Relaxed structures: Zn(0001) on AlF3(01−12) (rhombohedral trifluoride structure)

The metal film is strained to fit the substrate, and the learned potential PET-MAD placed it. DFT then relaxed the substrate's upper half and the film's two nearest planes, with the rest of the film rigid.

The substrate's slab alone (24 Al and 72 F atoms), relaxed in r2SCAN+rVV10:
96
Lattice="9.603 0 0 0 10.0044 0 0 0 30.9609" pbc="T T F"
F 2.884 2.199 5.5
F 7.686 2.199 5.5
F 2.884 7.201 5.5
F 7.686 7.201 5.5
F 1.29 0.629 6.813
F 6.091 0.629 6.813
F 1.29 5.631 6.813
F 6.091 5.631 6.813
F 0.893 3.173 6.856
F 5.695 3.173 6.856
F 0.893 8.175 6.856
F 5.695 8.175 6.856
Al 2.368 2.1 7.082
Al 7.17 2.1 7.082
Al 2.368 7.102 7.082
Al 7.17 7.102 7.082
Al 0.002 4.584 7.382
Al 4.803 4.584 7.382
Al 0.002 9.586 7.382
Al 4.803 9.586 7.382
F 3.769 0.99 7.54
F 8.57 0.99 7.54
F 3.769 5.992 7.54
F 8.57 5.992 7.54
F 3.357 3.596 7.564
F 8.158 3.596 7.564
F 3.357 8.598 7.564
F 8.158 8.598 7.564
F 1.941 2.004 8.924
F 6.742 2.004 8.924
F 1.941 7.006 8.924
F 6.742 7.006 8.924
F 0.547 4.514 9.027
F 5.348 4.514 9.027
F 0.547 9.516 9.027
F 5.348 9.516 9.027
F 3.358 0.427 10.357
F 8.16 0.427 10.357
F 3.844 2.929 10.357
F 8.646 2.929 10.357
F 3.358 5.43 10.357
F 8.16 5.43 10.357
F 3.844 7.931 10.357
F 8.646 7.931 10.357
Al 2.401 1.911 10.707
Al 7.202 1.911 10.707
Al 0 4.412 10.707
Al 4.801 4.412 10.707
Al 2.401 6.913 10.707
Al 7.202 6.913 10.707
Al 0 9.414 10.707
Al 4.801 9.414 10.707
F 0.966 0.895 11.068
F 5.768 0.895 11.068
F 1.444 3.383 11.068
F 6.245 3.383 11.068
F 0.966 5.898 11.068
F 5.768 5.898 11.068
F 1.444 8.385 11.068
F 6.245 8.385 11.068
F 2.958 1.808 12.387
F 7.76 1.808 12.387
F 2.958 6.81 12.387
F 7.76 6.81 12.387
F 4.345 4.318 12.489
F 9.146 4.318 12.489
F 4.345 9.32 12.489
F 9.146 9.32 12.489
F 0.964 2.727 13.849
F 5.766 2.727 13.849
F 0.964 7.729 13.849
F 5.766 7.729 13.849
F 1.375 0.33 13.872
F 6.177 0.33 13.872
F 1.375 5.332 13.872
F 6.177 5.332 13.872
Al 2.411 1.737 14.03
Al 7.213 1.737 14.03
Al 2.411 6.74 14.03
Al 7.213 6.74 14.03
Al 4.777 4.222 14.332
Al 9.579 4.222 14.332
Al 4.777 9.224 14.332
Al 9.579 9.224 14.332
F 3.697 0.689 14.602
F 8.498 0.689 14.602
F 3.303 3.147 14.559
F 8.104 3.147 14.559
F 3.697 5.691 14.602
F 8.498 5.691 14.602
F 3.303 8.149 14.559
F 8.104 8.149 14.559
F 0.492 4.124 15.913
F 5.294 4.124 15.913
F 0.492 9.126 15.913
F 5.294 9.126 15.913

The strained film alone (60 Zn atoms), relaxed in r2SCAN+rVV10:
60
Lattice="9.603 0 0 0 10.0044 0 0 0 30.9609" pbc="T T F"
Zn 1.342 0.124 18.475
Zn 8.384 0.791 18.475
Zn 5.824 1.458 18.475
Zn 3.263 2.125 18.475
Zn 0.702 2.792 18.475
Zn 7.744 3.459 18.475
Zn 5.183 4.126 18.475
Zn 2.623 4.793 18.475
Zn 0.062 5.46 18.475
Zn 7.104 6.127 18.475
Zn 4.543 6.794 18.475
Zn 1.982 7.461 18.475
Zn 9.025 8.128 18.475
Zn 6.464 8.795 18.475
Zn 3.903 9.462 18.475
Zn 6.895 0.352 20.745
Zn 4.334 1.019 20.745
Zn 1.773 1.686 20.745
Zn 8.815 2.353 20.745
Zn 6.254 3.02 20.745
Zn 3.694 3.687 20.745
Zn 1.133 4.354 20.745
Zn 8.175 5.021 20.745
Zn 5.614 5.688 20.745
Zn 3.054 6.355 20.745
Zn 0.493 7.022 20.745
Zn 7.535 7.689 20.745
Zn 4.974 8.355 20.745
Zn 2.413 9.023 20.745
Zn 9.456 9.689 20.745
Zn 1.339 0.132 22.946
Zn 8.381 0.799 22.946
Zn 5.82 1.466 22.946
Zn 3.26 2.133 22.946
Zn 0.699 2.8 22.946
Zn 7.741 3.467 22.946
Zn 5.18 4.133 22.946
Zn 2.619 4.801 22.946
Zn 0.059 5.467 22.946
Zn 7.101 6.134 22.946
Zn 4.54 6.801 22.946
Zn 1.979 7.468 22.946
Zn 9.021 8.135 22.946
Zn 6.461 8.802 22.946
Zn 3.9 9.469 22.946
Zn 6.887 0.354 25.316
Zn 4.327 1.021 25.316
Zn 1.766 1.688 25.316
Zn 8.808 2.355 25.316
Zn 6.247 3.022 25.316
Zn 3.686 3.689 25.316
Zn 1.125 4.356 25.316
Zn 8.168 5.023 25.316
Zn 5.607 5.69 25.316
Zn 3.046 6.357 25.316
Zn 0.485 7.024 25.316
Zn 7.527 7.691 25.316
Zn 4.967 8.358 25.316
Zn 2.406 9.025 25.316
Zn 9.448 9.691 25.316
